Relaxed surfaces of HfSr2O4 (Pbca)

Miller indices refer to the conventional cell with roughly a = 5.8 Å, b = 5.8 Å, c = 12.5 Å. A slab's termination, or an adsorbate's site, needn't be the most stable one. Unless it was free, the lattice is the bulk crystal's, which may come from another functional.

A (001) slab with F added as an adsorbate (FHf4O16Sr8, net moment 1 μB), relaxed in r2SCAN with the first 18 atoms held:
29
Lattice="5.7462 0 0 0 5.8114 0 0 0 25.9223" pbc="T T F"
O 5.601 3.247 6.463
O 2.728 5.47 6.463
Sr 3.058 3.039 6.599
Sr 0.185 5.678 6.599
O 4.576 1.187 8.272
O 1.703 1.719 8.272
Hf 2.884 0.006 8.485
Hf 0.011 2.899 8.485
O 4.043 4.098 8.702
O 1.169 4.619 8.702
Sr 5.623 0.072 10.443
Sr 2.75 2.834 10.443
O 2.946 0.302 10.574
O 0.073 2.604 10.574
O 2.946 3.208 12.848
O 0.073 5.51 12.848
Sr 5.623 2.977 12.979
Sr 2.75 5.74 12.979
O 1.222 1.665 14.637
O 4.093 1.224 14.694
Hf 0 0.02 14.844
Hf 2.887 2.905 14.98
O 4.56 4.141 15.182
O 1.641 4.608 15.198
O 5.407 0.587 16.917
O 2.702 2.491 16.919
Sr 2.898 0.076 17.008
Sr 0.292 3.059 17.02
F 1.151 4.877 18.255
